Relaxed structures: Fm-3m MgO(100) on R-3 CrCl3(0001)

10 cells of MgO(100) on 3 of CrCl3(0001), with [01-1] along [2-1-10]; the film is strained by +4.5% and +0.6% in the plane and −1.2% along its normal. The learned potential PET-MAD placed the film on the substrate, for up to three pairs of terminations. DFT then relaxed up to 6 Å on each side of the interface, with the rest of the substrate held and the rest of the film rigid, and the same atoms of each slab alone.

The interface (72 Cl, 24 Cr, 90 Mg and 90 O atoms), relaxed in r2SCAN+rVV10:
276
Lattice="5.9515 0 0 -2.9758 15.4625 0 0 0 53.76" pbc="T T F"
Cl 1.925 0.096 7.155
Cl 4.906 1.619 7.155
Cl 2.096 3.439 7.155
Cl 4.901 5.25 7.155
Cl 1.93 6.773 7.155
Cl -0.88 8.593 7.155
Cl 1.925 10.404 7.155
Cl -1.045 11.928 7.155
Cl 2.096 13.748 7.155
Cr 0 0 8.489
Cr 2.976 1.718 8.484
Cr 2.976 5.154 8.489
Cr 0 6.872 8.484
Cr 0 10.308 8.489
Cr 2.976 12.026 8.484
Cl 4.021 0.099 9.818
Cl 1.051 1.622 9.818
Cl 3.855 3.433 9.818
Cl 1.045 5.253 9.818
Cl 4.027 6.777 9.818
Cl 0.88 8.587 9.818
Cl -1.93 10.407 9.818
Cl 1.051 11.931 9.818
Cl -2.096 13.741 9.818
Cl 5.072 1.721 12.89
Cl 1.925 3.532 12.89
Cl 4.906 5.055 12.89
Cl 2.096 6.875 12.89
Cl -1.051 8.686 12.89
Cl 1.93 10.21 12.89
Cl -0.88 12.03 12.89
Cl 1.925 13.84 12.89
Cl -1.045 15.364 12.89
Cr 0 0 14.219
Cr 0 3.436 14.223
Cr 2.976 5.154 14.219
Cr 2.976 8.59 14.223
Cr 0 10.308 14.219
Cr 0 13.744 14.223
Cl 0.88 1.715 15.553
Cl 4.021 3.535 15.553
Cl 1.051 5.059 15.553
Cl 3.855 6.869 15.553
Cl 1.045 8.689 15.553
Cl -1.925 10.213 15.553
Cl 0.88 12.023 15.553
Cl -1.93 13.843 15.553
Cl 1.051 15.367 15.553
Cl 2.096 0.003 18.624
Cl 4.901 1.814 18.624
Cl 1.93 3.337 18.624
Cl -0.88 5.157 18.624
Cl 1.925 6.968 18.624
Cl -1.045 8.492 18.624
Cl 2.096 10.311 18.624
Cl -1.051 12.122 18.624
Cl 1.93 13.646 18.624
Cr 2.976 1.718 19.958
Cr 0 3.436 19.953
Cr 0 6.872 19.958
Cr 2.976 8.59 19.953
Cr 2.976 12.026 19.958
Cr 0 13.745 19.953
Cl 1.045 1.817 21.287
Cl 4.027 3.34 21.287
Cl 0.88 5.151 21.287
Cl 4.021 6.971 21.287
Cl 1.051 8.495 21.287
Cl 3.855 10.305 21.287
Cl 1.045 12.125 21.287
Cl -1.925 13.649 21.287
Cl 0.88 15.459 21.287
Cl 1.916 0.103 24.344
Cl 4.896 1.614 24.343
Cl 2.095 3.442 24.356
Cl 4.901 5.258 24.369
Cl 1.928 6.768 24.38
Cl -0.883 8.591 24.39
Cl 1.924 10.41 24.378
Cl -1.048 11.919 24.366
Cl 2.094 13.744 24.353
Cr 5.946 0.003 25.678
Cr 2.971 1.716 25.677
Cr 2.978 5.146 25.703
Cr -0.001 6.866 25.715
Cr -0.002 10.313 25.716
Cr 2.976 12.035 25.697
Cl 4.016 0.087 27.01
Cl 1.041 1.631 27.009
Cl 3.875 3.413 27.011
Cl 1.045 5.235 27.046
Cl -1.929 10.431 27.05
Cl 1.046 11.947 27.044
Cl -2.078 13.765 27.008
Cl 4.027 6.75 27.054
Cl 0.885 8.589 27.053
O 2.494 0.878 30.025
O 5.469 0.878 30.025
O -0.488 3.972 30.019
O 2.486 3.973 30.026
O -0.485 7.065 30.025
O 2.492 7.066 30.021
O -0.485 10.154 30.025
O 2.492 10.153 30.021
O -0.488 13.247 30.019
O 2.487 13.245 30.026
Mg 1.002 2.423 30.06
Mg 3.977 2.427 30.063
Mg 1.004 5.518 30.053
Mg 3.979 5.52 30.064
Mg 1 8.609 30.053
Mg 3.977 8.609 30.07
Mg -1.972 11.699 30.064
Mg 1.004 11.701 30.053
Mg -1.974 14.792 30.064
Mg 1.002 14.796 30.059
Mg 2.491 0.878 32.112
Mg 5.466 0.878 32.112
O 1.002 2.425 32.117
O 3.978 2.425 32.117
Mg -0.485 3.972 32.111
Mg 2.488 3.972 32.111
O 1.001 5.518 32.115
O 3.978 5.518 32.117
Mg -0.484 7.063 32.112
Mg 2.488 7.063 32.112
O 1.003 8.609 32.117
O 3.978 8.609 32.12
Mg -0.484 10.155 32.112
Mg 2.488 10.155 32.112
O -1.974 11.701 32.117
O 1.001 11.701 32.116
Mg -0.485 13.247 32.111
Mg 2.488 13.246 32.111
O -1.973 14.793 32.117
O 1.002 14.794 32.117
O 2.49 0.878 34.185
O 5.466 0.878 34.185
Mg 1.002 2.424 34.187
Mg 3.978 2.425 34.187
O -0.486 3.971 34.185
O 2.49 3.971 34.185
Mg 1.002 5.517 34.187
Mg 3.978 5.517 34.187
O -0.486 7.063 34.185
O 2.489 7.063 34.185
Mg 1.002 8.609 34.187
Mg 3.978 8.609 34.187
O -0.486 10.155 34.185
O 2.489 10.155 34.185
Mg -1.974 11.701 34.187
Mg 1.002 11.701 34.187
O -0.486 13.248 34.185
O 2.489 13.248 34.185
Mg -1.974 14.794 34.187
Mg 1.002 14.794 34.187
Mg 2.49 0.878 36.257
Mg 5.466 0.878 36.257
O 1.002 2.424 36.257
O 3.978 2.424 36.257
Mg -0.486 3.97 36.257
Mg 2.49 3.97 36.257
O 1.002 5.517 36.257
O 3.978 5.517 36.257
Mg -0.486 7.063 36.257
Mg 2.49 7.063 36.257
O 1.002 8.609 36.257
O 3.978 8.609 36.257
Mg -0.486 10.155 36.257
Mg 2.49 10.155 36.257
O -1.974 11.702 36.257
O 1.002 11.702 36.257
Mg -0.486 13.248 36.257
Mg 2.49 13.248 36.257
O -1.974 14.794 36.257
O 1.002 14.794 36.257
O 2.49 0.878 38.325
O 5.466 0.878 38.325
Mg 1.002 2.424 38.325
Mg 3.978 2.424 38.325
O -0.486 3.97 38.325
O 2.49 3.97 38.325
Mg 1.002 5.517 38.325
Mg 3.978 5.517 38.325
O -0.486 7.063 38.325
O 2.49 7.063 38.325
Mg 1.002 8.609 38.325
Mg 3.978 8.609 38.325
O -0.486 10.155 38.325
O 2.49 10.155 38.325
Mg -1.974 11.702 38.325
Mg 1.002 11.702 38.325
O -0.486 13.248 38.325
O 2.49 13.248 38.325
Mg -1.974 14.794 38.325
Mg 1.002 14.794 38.325
Mg 2.49 0.878 40.393
Mg 5.466 0.878 40.393
O 1.002 2.424 40.393
O 3.978 2.424 40.393
Mg -0.486 3.97 40.393
Mg 2.49 3.97 40.393
O 1.002 5.517 40.393
O 3.978 5.517 40.393
Mg -0.486 7.063 40.393
Mg 2.49 7.063 40.393
O 1.002 8.609 40.393
O 3.978 8.609 40.393
Mg -0.486 10.155 40.393
Mg 2.49 10.155 40.393
O -1.974 11.702 40.393
O 1.002 11.702 40.393
Mg -0.486 13.248 40.393
Mg 2.49 13.248 40.393
O -1.974 14.794 40.393
O 1.002 14.794 40.393
O 2.488 0.877 42.448
O 5.464 0.877 42.448
O -0.488 3.97 42.448
O 2.488 3.97 42.448
O -0.488 7.062 42.448
O 2.488 7.062 42.448
O -0.488 10.155 42.448
O 2.488 10.155 42.448
O -0.488 13.247 42.448
O 2.488 13.247 42.448
Mg 0.999 2.424 42.463
Mg 3.975 2.424 42.463
Mg 0.999 5.516 42.463
Mg 3.975 5.516 42.463
Mg 0.999 8.609 42.463
Mg 3.975 8.609 42.463
Mg -1.977 11.701 42.463
Mg 0.999 11.701 42.463
Mg -1.977 14.794 42.463
Mg 0.999 14.794 42.463
Mg 2.489 0.878 44.532
Mg 5.464 0.878 44.532
O 0.999 2.423 44.514
O 3.975 2.423 44.514
Mg -0.487 3.971 44.532
Mg 2.488 3.971 44.532
O 0.999 5.516 44.514
O 3.975 5.516 44.514
Mg -0.487 7.064 44.532
Mg 2.488 7.064 44.532
O 0.999 8.608 44.514
O 3.975 8.608 44.514
Mg -0.487 10.156 44.532
Mg 2.488 10.156 44.532
O -1.977 11.701 44.514
O 0.999 11.701 44.514
Mg -0.487 13.248 44.532
Mg 2.488 13.248 44.532
O -1.977 14.793 44.514
O 0.999 14.793 44.514
O 2.488 0.877 46.614
O 5.464 0.877 46.614
Mg 1 2.424 46.592
Mg 3.975 2.424 46.592
O -0.488 3.97 46.614
O 2.488 3.97 46.614
Mg 1 5.516 46.592
Mg 3.975 5.516 46.592
O -0.488 7.062 46.614
O 2.488 7.062 46.614
Mg 1 8.609 46.592
Mg 3.975 8.609 46.592
O -0.488 10.155 46.614
O 2.488 10.155 46.614
Mg -1.976 11.701 46.592
Mg 1 11.701 46.592
O -0.488 13.247 46.614
O 2.488 13.247 46.614
Mg -1.976 14.794 46.592
Mg 1 14.794 46.592

The strained slab of Fm-3m MgO(100) alone (90 Mg and 90 O atoms), relaxed in r2SCAN+rVV10:
180
Lattice="5.9515 0 0 -2.9758 15.4625 0 0 0 30.24" pbc="T T F"
O 2.491 0.878 6.816
O 5.467 0.878 6.816
O -0.484 3.97 6.816
O 2.491 3.97 6.816
O -0.484 7.063 6.816
O 2.491 7.063 6.816
O -0.484 10.155 6.816
O 2.491 10.155 6.816
O -0.484 13.248 6.816
O 2.491 13.248 6.816
Mg 1.004 2.424 6.859
Mg 3.979 2.424 6.859
Mg 1.003 5.517 6.859
Mg 3.979 5.517 6.859
Mg 1.003 8.609 6.859
Mg 3.979 8.609 6.859
Mg -1.972 11.702 6.859
Mg 1.003 11.702 6.859
Mg -1.972 14.794 6.859
Mg 1.003 14.794 6.859
Mg 2.491 0.878 8.906
Mg 5.467 0.878 8.906
O 1.004 2.424 8.914
O 3.979 2.424 8.914
Mg -0.484 3.97 8.906
Mg 2.491 3.97 8.906
O 1.003 5.517 8.914
O 3.979 5.517 8.914
Mg -0.484 7.063 8.906
Mg 2.491 7.063 8.906
O 1.004 8.609 8.914
O 3.979 8.609 8.914
Mg -0.484 10.155 8.906
Mg 2.491 10.155 8.906
O -1.972 11.702 8.914
O 1.004 11.702 8.914
Mg -0.484 13.248 8.906
Mg 2.491 13.248 8.906
O -1.972 14.794 8.914
O 1.004 14.794 8.914
O 2.492 0.878 10.981
O 5.467 0.878 10.981
Mg 1.004 2.424 10.982
Mg 3.979 2.424 10.982
O -0.484 3.97 10.981
O 2.492 3.97 10.981
Mg 1.004 5.517 10.982
Mg 3.98 5.517 10.982
O -0.484 7.063 10.981
O 2.492 7.063 10.981
Mg 1.004 8.609 10.982
Mg 3.979 8.609 10.982
O -0.484 10.155 10.981
O 2.492 10.155 10.981
Mg -1.972 11.702 10.982
Mg 1.004 11.702 10.982
O -0.484 13.248 10.981
O 2.492 13.248 10.981
Mg -1.972 14.794 10.982
Mg 1.004 14.794 10.982
Mg 2.492 0.878 13.052
Mg 5.468 0.878 13.052
O 1.004 2.424 13.052
O 3.98 2.424 13.052
Mg -0.484 3.97 13.052
Mg 2.492 3.97 13.052
O 1.004 5.517 13.052
O 3.98 5.517 13.052
Mg -0.484 7.063 13.052
Mg 2.492 7.063 13.052
O 1.004 8.609 13.052
O 3.98 8.609 13.052
Mg -0.484 10.155 13.052
Mg 2.492 10.155 13.052
O -1.972 11.702 13.052
O 1.004 11.702 13.052
Mg -0.484 13.248 13.052
Mg 2.492 13.248 13.052
O -1.972 14.794 13.052
O 1.004 14.794 13.052
O 2.492 0.878 15.12
O 5.468 0.878 15.12
Mg 1.004 2.424 15.12
Mg 3.98 2.424 15.12
O -0.484 3.97 15.12
O 2.492 3.97 15.12
Mg 1.004 5.517 15.12
Mg 3.98 5.517 15.12
O -0.484 7.063 15.12
O 2.492 7.063 15.12
Mg 1.004 8.609 15.12
Mg 3.98 8.609 15.12
O -0.484 10.155 15.12
O 2.492 10.155 15.12
Mg -1.972 11.702 15.12
Mg 1.004 11.702 15.12
O -0.484 13.248 15.12
O 2.492 13.248 15.12
Mg -1.972 14.794 15.12
Mg 1.004 14.794 15.12
Mg 2.492 0.878 17.188
Mg 5.468 0.878 17.188
O 1.004 2.424 17.188
O 3.98 2.424 17.188
Mg -0.484 3.97 17.188
Mg 2.492 3.97 17.188
O 1.004 5.517 17.188
O 3.98 5.517 17.188
Mg -0.484 7.063 17.188
Mg 2.492 7.063 17.188
O 1.004 8.609 17.188
O 3.98 8.609 17.188
Mg -0.484 10.155 17.188
Mg 2.492 10.155 17.188
O -1.972 11.702 17.188
O 1.004 11.702 17.188
Mg -0.484 13.248 17.188
Mg 2.492 13.248 17.188
O -1.972 14.794 17.188
O 1.004 14.794 17.188
O 2.49 0.877 19.244
O 5.465 0.877 19.244
O -0.486 3.97 19.244
O 2.49 3.97 19.244
O -0.486 7.062 19.244
O 2.49 7.062 19.244
O -0.486 10.155 19.244
O 2.49 10.155 19.244
O -0.486 13.247 19.244
O 2.49 13.247 19.244
Mg 1.001 2.424 19.259
Mg 3.977 2.424 19.259
Mg 1.001 5.516 19.259
Mg 3.977 5.516 19.259
Mg 1.001 8.609 19.259
Mg 3.977 8.609 19.259
Mg -1.975 11.701 19.259
Mg 1.001 11.701 19.259
Mg -1.975 14.794 19.259
Mg 1.001 14.794 19.259
Mg 2.49 0.878 21.328
Mg 5.466 0.878 21.328
O 1.001 2.423 21.31
O 3.977 2.423 21.31
Mg -0.485 3.971 21.328
Mg 2.49 3.971 21.328
O 1.001 5.516 21.31
O 3.977 5.516 21.31
Mg -0.485 7.064 21.328
Mg 2.49 7.064 21.328
O 1.001 8.608 21.31
O 3.977 8.608 21.31
Mg -0.485 10.156 21.328
Mg 2.49 10.156 21.328
O -1.975 11.701 21.31
O 1.001 11.701 21.31
Mg -0.485 13.248 21.328
Mg 2.49 13.248 21.328
O -1.975 14.793 21.31
O 1.001 14.793 21.31
O 2.49 0.877 23.41
O 5.465 0.877 23.41
Mg 1.002 2.424 23.387
Mg 3.977 2.424 23.387
O -0.486 3.97 23.41
O 2.49 3.97 23.41
Mg 1.002 5.516 23.387
Mg 3.977 5.516 23.387
O -0.486 7.062 23.41
O 2.49 7.062 23.41
Mg 1.002 8.609 23.387
Mg 3.977 8.609 23.387
O -0.486 10.155 23.41
O 2.49 10.155 23.41
Mg -1.974 11.701 23.387
Mg 1.002 11.701 23.387
O -0.486 13.247 23.41
O 2.49 13.247 23.41
Mg -1.974 14.794 23.387
Mg 1.002 14.794 23.387
